Relaxed structures from a DFT study of Hg on Hf's site in HfO2 (P21/c)

They can include metastable forms and reference structures, such as a clean host or a free molecule. Learned potentials proposed many of the starting structures, and made any amorphous part.

A periodic cell (Hf47HgO96, charge -1, net moment 1 μB), relaxed in HSE06:
144
Lattice="-4.2489 10.3633 -5.2169 4.2489 10.3633 5.2169 11.0918 -5.1816 -5.2374" pbc="T T T"
Hg 7.803 5.28 -8.859
O 6.093 6.55 -7.875
O 6.668 9.043 -7.739
O 6.495 3.69 -7.641
O 8.482 0.871 -7.049
O 3.338 6.03 -7.022
O 8.473 11.238 -7.033
O 8.523 6.066 -6.949
Hf 5.082 10.144 -6.767
Hf 5.078 4.955 -6.747
Hf 7.296 2.344 -6.304
Hf 2.199 7.553 -6.316
Hf 7.262 7.571 -6.324
O 8.987 -1.688 -6.03
O 3.892 3.457 -6.012
O 9.017 3.46 -6.038
O -1.194 8.625 -6.025
O 3.917 8.629 -6.034
O 9.013 8.643 -6.047
O 10.746 -3.816 -5.474
O 10.852 1.272 -5.353
O 5.734 1.245 -5.339
O 0.636 6.42 -5.341
O 5.724 6.431 -5.313
O 10.862 6.438 -5.343
O 0.628 11.613 -5.332
O 5.732 11.613 -5.345
O 10.853 11.612 -5.348
O 6.214 3.921 -5.085
O 1.119 9.097 -5.114
O 6.217 9.099 -5.124
O 8.047 1.712 -4.407
O 2.924 6.909 -4.411
O 8.044 6.891 -4.446
O 2.933 12.084 -4.417
O 8.036 12.076 -4.426
O -2.181 12.244 -4.438
Hf 9.798 -2.414 -4.162
Hf -0.424 7.936 -4.157
Hf 9.758 7.981 -4.157
Hf 4.654 2.802 -4.134
Hf 9.761 2.804 -4.149
Hf 4.645 7.982 -4.136
Hf -0.48 13.174 -4.147
Hf 4.65 13.166 -4.145
Hf 9.747 13.167 -4.131
Hf 6.879 0.197 -3.697
Hf 11.988 0.22 -3.715
Hf 1.77 5.376 -3.693
Hf 6.867 5.393 -3.704
Hf 11.988 5.403 -3.705
Hf 1.754 10.577 -3.697
Hf 6.867 10.574 -3.708
Hf 11.983 10.571 -3.718
Hf 6.868 15.763 -3.707
O 8.594 -0.882 -3.423
O 3.494 4.321 -3.426
O 8.589 4.311 -3.427
O -1.443 9.483 -3.378
O 3.486 9.503 -3.426
O 8.572 9.47 -3.425
O 3.476 14.675 -3.423
O 8.56 14.676 -3.427
O 10.407 11.621 -2.755
O 5.308 1.329 -2.725
O 10.414 1.336 -2.739
O 0.204 6.502 -2.724
O 5.308 6.521 -2.721
O 10.4 6.509 -2.743
O 0.208 11.703 -2.712
O 5.307 11.693 -2.737
O 5.294 16.88 -2.732
O 5.79 -1.34 -2.505
O 0.673 3.846 -2.501
O 5.792 3.843 -2.498
O 10.895 3.845 -2.516
O 0.744 9.014 -2.478
O 5.786 9.026 -2.506
O 10.894 9.008 -2.518
O 0.678 14.222 -2.484
O 5.778 14.202 -2.507
O 2.503 0.858 -1.806
O 7.61 0.857 -1.806
O 2.512 6.047 -1.808
O 7.611 6.048 -1.813
O 12.703 6.052 -1.828
O 2.509 11.235 -1.807
O 7.614 11.227 -1.82
O 2.501 16.41 -1.801
Hf 4.215 -0.221 -1.523
Hf -0.896 4.958 -1.517
Hf 4.239 4.968 -1.522
Hf 9.331 4.966 -1.539
Hf -0.834 10.12 -1.494
Hf 4.221 10.149 -1.532
Hf 9.334 10.138 -1.545
Hf -0.9 15.332 -1.522
Hf 4.218 15.323 -1.537
Hf 1.335 2.366 -1.066
Hf 6.436 2.373 -1.089
Hf 11.552 2.379 -1.1
Hf 1.348 7.542 -1.084
Hf 6.437 7.556 -1.088
Hf 11.551 7.561 -1.095
Hf 1.329 12.744 -1.09
Hf 6.442 12.735 -1.094
Hf 1.317 17.931 -1.083
O 3.078 3.475 -0.845
O 8.161 3.451 -0.82
O 13.245 3.476 -0.814
O 3.06 8.64 -0.804
O 8.152 8.636 -0.812
O 3.05 13.821 -0.809
O 4.87 6.442 -0.107
O 9.977 6.437 -0.128
O 4.878 11.617 -0.132
O 5.378 3.934 0.104
O 10.458 3.926 0.098
O 0.232 3.962 0.106
O 0.247 9.106 0.117
O 5.361 9.107 0.107
O 10.457 9.105 0.099
O 0.235 14.28 0.115
O 5.358 14.281 0.107
O 0.188 19.44 0.076
O 2.068 6.921 0.812
O 7.179 6.9 0.8
O 12.282 6.91 0.795
O 2.072 12.085 0.802
O 7.183 12.079 0.798
O 2.068 17.274 0.809
Hf 3.79 7.999 1.094
Hf 8.896 7.984 1.076
Hf 3.794 13.164 1.086
Hf 6 5.395 1.527
Hf 6.009 10.577 1.517
O 2.645 4.374 1.79
O 2.611 9.501 1.806
O 7.731 9.489 1.803
O 2.614 14.667 1.806
O 4.445 6.531 2.503
O 4.452 11.685 2.456
O 4.925 9.035 2.717
Hf 3.354 10.175 3.708

A periodic cell (Hf47HgO96, charge -1, net moment 1 μB), relaxed in HSE06:
144
Lattice="-4.2489 10.3633 -5.2169 4.2489 10.3633 5.2169 11.0918 -5.1816 -5.2374" pbc="T T T"
Hf 7.734 5.39 -8.928
O 6.161 6.514 -7.96
O 6.641 3.846 -7.733
O 6.644 9.025 -7.736
O 8.481 0.876 -7.023
O 3.358 6.045 -7.033
O 8.467 6.04 -7.039
O 8.466 11.236 -7.039
Hf 5.079 4.965 -6.758
Hf 5.088 10.149 -6.758
Hf 7.313 2.391 -6.317
Hf 7.301 7.549 -6.323
Hf 2.202 7.573 -6.308
O 3.928 8.628 -6.053
O 9.02 -1.72 -6.042
O 3.918 3.453 -6.038
O 9.027 3.471 -6.037
O -1.203 8.647 -6.026
O 8.994 8.635 -6.043
O 10.833 -3.92 -5.359
O 10.846 1.252 -5.353
O 0.635 11.629 -5.376
O 10.838 11.693 -5.372
O 5.746 1.258 -5.348
O 0.635 6.448 -5.338
O 5.731 6.427 -5.349
O 10.774 6.401 -5.273
O 5.734 11.622 -5.344
O 6.223 3.925 -5.118
O 1.105 9.104 -5.115
O 6.221 9.113 -5.126
O 11.174 9.26 -5.037
O 8.044 1.732 -4.423
O 2.946 6.904 -4.425
O 8.016 6.917 -4.418
O -2.206 12.081 -4.423
O 2.934 12.093 -4.422
O 8.045 12.086 -4.433
Hf 9.767 -2.376 -4.155
Hf 9.763 2.811 -4.164
Hf 9.766 13.173 -4.161
Hf 4.656 2.803 -4.147
Hf -0.464 7.992 -4.132
Hf 4.674 7.983 -4.145
Hf 9.755 7.995 -4.144
Hf -0.463 13.139 -4.124
Hf 4.645 13.171 -4.139
Hf 6.874 0.217 -3.711
Hf 11.985 0.21 -3.714
Hf 1.781 5.409 -3.698
Hf 6.871 5.397 -3.705
Hf 11.943 5.381 -3.721
Hf 1.767 10.583 -3.681
Hf 6.868 10.578 -3.702
Hf 11.977 10.606 -3.703
Hf 6.878 15.76 -3.712
O 3.511 9.474 -3.465
O 8.594 -0.863 -3.437
O 3.492 4.311 -3.418
O 8.592 4.317 -3.425
O -1.673 9.456 -3.408
O 8.573 9.495 -3.408
O 3.486 14.689 -3.424
O 8.59 14.684 -3.435
O 0.087 11.585 -2.852
O 5.311 1.332 -2.747
O 10.413 1.34 -2.74
O 0.193 6.497 -2.73
O 5.304 6.508 -2.726
O 10.405 6.521 -2.711
O 5.309 11.703 -2.731
O 10.415 11.705 -2.739
O 5.316 16.895 -2.734
O 5.791 -1.329 -2.505
O 0.68 3.845 -2.498
O 5.792 3.842 -2.507
O 10.897 3.853 -2.521
O 0.664 8.988 -2.509
O 5.808 9.016 -2.513
O 10.892 9.03 -2.48
O 0.62 14.236 -2.538
O 5.8 14.219 -2.513
O 2.504 0.866 -1.812
O 7.615 0.862 -1.817
O 2.501 6.031 -1.803
O 7.609 6.047 -1.808
O 12.724 6.06 -1.841
O 2.501 11.07 -1.838
O 7.614 11.24 -1.815
O 2.499 16.402 -1.805
Hf 4.256 15.378 -1.553
Hf 4.226 -0.213 -1.527
Hf -0.897 4.967 -1.527
Hf 4.224 4.951 -1.522
Hf 9.327 4.971 -1.533
Hf 4.202 10.14 -1.547
Hf 9.329 10.148 -1.534
Hf -0.861 10.184 -1.54
Hf -0.913 15.328 -1.508
Hf 1.329 2.367 -1.083
Hf 6.441 2.372 -1.099
Hf 11.545 2.377 -1.102
Hf 1.328 7.549 -1.092
Hf 6.432 7.557 -1.089
Hf 11.547 7.56 -1.102
Hf 6.435 12.739 -1.094
Hf 1.323 17.925 -1.096
Hg 1.392 12.852 -1.018
O 3.044 3.451 -0.809
O 8.163 3.458 -0.815
O 13.253 3.479 -0.825
O 3.077 8.578 -0.825
O 8.156 8.641 -0.81
O 3.237 13.829 -0.776
O 4.877 6.421 -0.114
O 9.983 6.437 -0.118
O 4.889 11.612 -0.111
O 0.236 3.926 0.105
O 5.358 3.915 0.101
O 10.467 3.928 0.095
O 0.258 9.09 0.102
O 5.36 9.092 0.117
O 10.462 9.108 0.109
O 5.424 14.301 0.125
O 0.234 19.487 0.103
O 2.063 6.895 0.807
O 7.18 6.903 0.804
O 12.294 6.907 0.787
O 7.191 12.08 0.795
O 2.07 17.262 0.791
O 2.112 12.066 0.891
Hf 3.782 7.983 1.079
Hf 8.895 7.992 1.073
Hf 3.847 13.194 1.108
Hf 5.997 5.383 1.519
Hf 6.01 10.571 1.512
O 2.586 4.294 1.808
O 2.603 9.49 1.792
O 7.73 9.495 1.796
O 2.606 14.672 1.801
O 4.442 6.52 2.49
O 4.452 11.695 2.497
O 4.916 9.034 2.716
Hf 3.346 10.151 3.682

A periodic cell (Hf47HgO96, charge -3, net moment 1 μB), relaxed in HSE06:
144
Lattice="-4.2489 10.3633 -5.2169 4.2489 10.3633 5.2169 11.0918 -5.1816 -5.2374" pbc="T T T"
O 5.998 6.609 -7.824
O 6.494 3.735 -7.673
O 6.72 9.053 -7.746
O 8.468 0.825 -7.046
O 3.314 6.029 -7.007
O 8.553 6.092 -6.985
O 8.497 11.266 -7.049
Hf 5.126 4.986 -6.78
Hf 5.11 10.115 -6.769
Hf 7.486 2.486 -6.39
Hf 7.314 7.485 -6.379
Hf 2.181 7.552 -6.297
O 8.996 -1.698 -6.02
O 3.889 3.478 -6.014
O -1.205 8.588 -6.038
O 3.898 8.645 -6.022
O 9.021 8.658 -6.034
O 8.841 3.786 -5.606
O 10.762 -3.822 -5.494
O 5.809 1.305 -5.393
O 10.83 1.298 -5.359
O 10.84 11.579 -5.382
O 0.629 6.412 -5.317
O 5.748 6.436 -5.294
O 10.87 6.416 -5.326
O 0.622 11.626 -5.349
O 5.736 11.617 -5.336
O 6.209 3.95 -5.091
O 1.085 9.095 -5.107
O 6.219 9.109 -5.127
O 8.119 1.687 -4.451
O 2.938 6.908 -4.411
O 8.06 6.875 -4.415
O 2.93 12.063 -4.424
O 8.055 12.074 -4.431
O -2.245 12.386 -4.395
Hf 4.693 2.807 -4.174
Hf 4.672 7.981 -4.154
Hf 9.754 7.966 -4.15
Hf 9.843 -2.464 -4.134
Hf 9.769 2.841 -4.058
Hf -0.516 7.918 -4.092
Hg -2.522 10.234 -4.085
Hf -0.465 13.206 -4.146
Hf 4.644 13.154 -4.127
Hf 9.78 13.204 -4.129
Hf 6.931 0.229 -3.733
Hf 11.984 0.229 -3.723
Hf 1.783 5.382 -3.698
Hf 6.89 5.385 -3.691
Hf 11.984 5.402 -3.71
Hf 11.979 10.545 -3.737
Hf 1.728 10.563 -3.698
Hf 6.887 10.571 -3.716
Hf 6.871 15.773 -3.681
O 8.617 -0.904 -3.412
O 3.504 4.318 -3.431
O 3.478 9.491 -3.423
O 8.587 9.474 -3.42
O 3.473 14.664 -3.417
O 8.536 14.667 -3.422
O 8.529 4.237 -3.22
O 5.334 1.316 -2.751
O 10.429 11.628 -2.82
O 10.434 1.326 -2.709
O 0.234 6.482 -2.721
O 5.331 6.52 -2.725
O 10.4 6.494 -2.727
O 0.189 11.712 -2.735
O 5.321 11.682 -2.735
O 5.276 16.887 -2.718
O -1.808 8.456 -2.615
O 5.794 -1.339 -2.501
O 0.68 3.844 -2.502
O 5.793 3.835 -2.496
O 10.903 3.858 -2.48
O 5.793 9.029 -2.515
O 10.896 8.996 -2.513
O 0.685 9.065 -2.52
O 0.679 14.222 -2.491
O 5.763 14.199 -2.491
O 2.508 16.4 -1.856
O 2.501 0.864 -1.792
O 7.652 0.885 -1.831
O 2.525 6.068 -1.812
O 7.624 6.078 -1.78
O 12.72 6.068 -1.846
O 2.513 11.244 -1.825
O 7.638 11.243 -1.83
Hf 4.222 10.154 -1.551
Hf 4.217 -0.236 -1.518
Hf -0.905 4.952 -1.508
Hf 4.242 4.974 -1.539
Hf 9.329 4.969 -1.477
Hf -0.989 10.081 -1.499
Hf 9.385 10.191 -1.548
Hf -0.907 15.32 -1.524
Hf 4.209 15.323 -1.525
Hf 1.322 2.391 -1.076
Hf 6.448 2.362 -1.096
Hf 11.565 2.375 -1.076
Hf 1.316 7.566 -1.099
Hf 6.46 7.579 -1.091
Hf 11.573 7.56 -1.087
Hf 1.305 12.717 -1.094
Hf 6.466 12.743 -1.093
Hf 1.291 17.893 -1.125
O 3.088 3.48 -0.859
O 8.139 3.467 -0.752
O 13.204 3.525 -0.796
O 3.039 8.661 -0.814
O 8.166 8.683 -0.8
O 3.033 13.823 -0.805
O 4.884 6.458 -0.125
O 9.986 6.467 -0.099
O 4.889 11.62 -0.141
O 0.175 19.356 -0.008
O 5.38 3.943 0.098
O 10.445 3.932 0.128
O 0.236 3.982 0.093
O 0.236 9.079 0.124
O 5.356 9.12 0.088
O 10.473 9.132 0.103
O 0.247 14.25 0.116
O 5.355 14.274 0.114
O 2.1 17.117 0.678
O 2.064 6.926 0.782
O 7.192 6.919 0.796
O 12.295 6.897 0.795
O 2.09 12.054 0.782
O 7.209 12.068 0.788
Hf 3.785 8.005 1.068
Hf 8.914 8.009 1.08
Hf 3.794 13.161 1.077
Hf 6.015 5.405 1.505
Hf 6.012 10.583 1.51
O 2.666 4.415 1.771
O 2.603 9.484 1.811
O 7.725 9.49 1.817
O 2.61 14.627 1.827
O 4.461 11.684 2.44
O 4.449 6.534 2.471
O 4.934 9.039 2.674
Hf 3.368 10.164 3.709

A periodic cell (Hf47HgO96, charge -4), relaxed in HSE06:
144
Lattice="-4.2489 10.3633 -5.2169 4.2489 10.3633 5.2169 11.0918 -5.1816 -5.2374" pbc="T T T"
Hf 7.756 5.407 -8.933
O 6.165 6.519 -7.977
O 6.651 3.851 -7.751
O 6.632 9.027 -7.734
O 3.369 6.03 -7.079
O 8.463 0.887 -7.009
O 8.454 6.051 -7.048
O 8.467 11.181 -7.034
Hf 5.081 4.959 -6.798
Hf 5.08 10.156 -6.776
Hf 7.323 2.404 -6.332
Hf 2.181 7.536 -6.34
Hf 7.299 7.557 -6.32
O 3.933 3.443 -6.075
O 9.04 3.48 -6.056
O 3.911 8.618 -6.097
O 9.077 -1.681 -6.035
O 8.991 8.62 -6.05
O -1.216 8.679 -6.033
O 10.831 -3.889 -5.364
O 5.756 1.266 -5.37
O 10.868 1.285 -5.356
O 5.711 6.404 -5.388
O 0.643 11.632 -5.405
O 5.755 11.618 -5.383
O 10.873 11.655 -5.376
O 0.6 6.446 -5.339
O 1.105 9.085 -5.164
O 6.225 3.932 -5.138
O 10.349 6.22 -5.075
O 6.189 9.119 -5.142
O 11.184 9.214 -5.055
O 2.997 12.025 -4.609
O 2.953 6.826 -4.494
O 8.049 1.755 -4.44
O 7.899 7.014 -4.369
O -2.181 12.076 -4.439
O 8.049 12.098 -4.441
Hf 4.651 2.813 -4.177
Hf 9.781 2.846 -4.177
Hf 4.667 7.943 -4.186
Hf 9.77 7.983 -4.154
Hf 4.639 13.162 -4.164
Hf 9.783 13.155 -4.186
Hf 9.779 -2.354 -4.149
Hf -0.471 8.011 -4.139
Hf -0.42 13.162 -4.109
Hf 6.881 0.219 -3.759
Hf 1.782 10.595 -3.759
Hf 6.885 15.787 -3.764
Hf 12.011 0.221 -3.711
Hf 1.739 5.373 -3.727
Hf 6.878 5.405 -3.712
Hf 6.897 10.58 -3.72
Hf 11.954 10.592 -3.733
Hf 11.928 5.474 -3.646
O 8.62 -0.818 -3.471
O 3.459 9.329 -3.479
O 8.617 14.701 -3.512
O 3.47 4.292 -3.416
O 8.578 4.328 -3.43
O -1.658 9.476 -3.405
O 8.575 9.503 -3.415
O 3.455 14.629 -3.4
O 5.315 1.339 -2.784
O 10.428 1.342 -2.76
O 0.14 11.589 -2.841
O 5.383 11.705 -2.779
O 10.413 11.718 -2.758
O 0.208 6.549 -2.724
O 5.292 6.506 -2.736
O 5.328 16.901 -2.74
O 10.353 6.554 -2.628
O 0.605 14.298 -2.622
O 5.801 -1.321 -2.537
O 0.629 3.836 -2.496
O 10.873 3.834 -2.549
O 5.778 3.856 -2.548
O 0.71 9.038 -2.518
O 5.815 9.012 -2.53
O 10.89 9.074 -2.499
O 5.787 14.216 -2.534
O 2.853 11.3 -2.258
O 7.624 0.874 -1.886
O 2.527 0.902 -1.841
O 7.594 6.027 -1.802
O 2.505 6.056 -1.815
O 7.622 11.237 -1.815
O 2.507 16.439 -1.825
Hf 4.226 -0.216 -1.567
Hf 4.261 10.124 -1.616
Hf -0.879 5.028 -1.515
Hf 4.214 4.961 -1.537
Hf 9.355 4.991 -1.525
Hf 9.336 10.138 -1.543
Hf -0.84 10.22 -1.497
Hf -0.85 15.263 -1.523
Hf 4.216 15.29 -1.498
O 12.486 5.653 -1.417
Hf 6.452 2.38 -1.158
Hf 11.688 7.532 -1.205
Hf 1.328 2.381 -1.096
Hf 11.572 2.36 -1.134
Hf 6.442 7.54 -1.08
Hf 1.34 7.598 -1.099
Hf 6.405 12.753 -1.089
Hf 1.323 17.93 -1.114
O 13.373 3.294 -0.908
O 3.041 3.473 -0.802
O 8.161 3.483 -0.835
O 8.154 8.634 -0.825
O 3.06 8.676 -0.808
Hg 1.63 12.109 -0.643
O 3.138 13.938 -0.622
O 4.859 6.43 -0.114
O 9.978 6.435 -0.098
O 4.871 11.589 -0.131
O 5.38 3.91 0.054
O 10.467 3.904 0.083
O 0.266 3.95 0.114
O 0.285 9.081 0.098
O 5.384 9.077 0.117
O 10.473 9.109 0.074
O 5.498 14.313 0.088
O 0.228 19.516 0.096
O 2.085 6.924 0.815
O 7.196 6.889 0.785
O 12.28 7.003 0.824
O 7.204 12.071 0.772
O 2.045 17.321 0.797
Hf 8.921 7.978 1.049
Hf 3.787 8.034 1.096
Hf 3.506 13.148 1.21
Hf 5.98 5.362 1.538
Hf 5.989 10.596 1.497
O 2.546 4.247 1.809
O 7.725 9.491 1.781
O 2.615 9.597 1.791
O 2.669 14.88 1.799
O 1.805 12.454 2.124
O 4.431 6.555 2.487
O 4.455 11.673 2.51
O 4.916 9.044 2.708
Hf 3.295 10.161 3.719
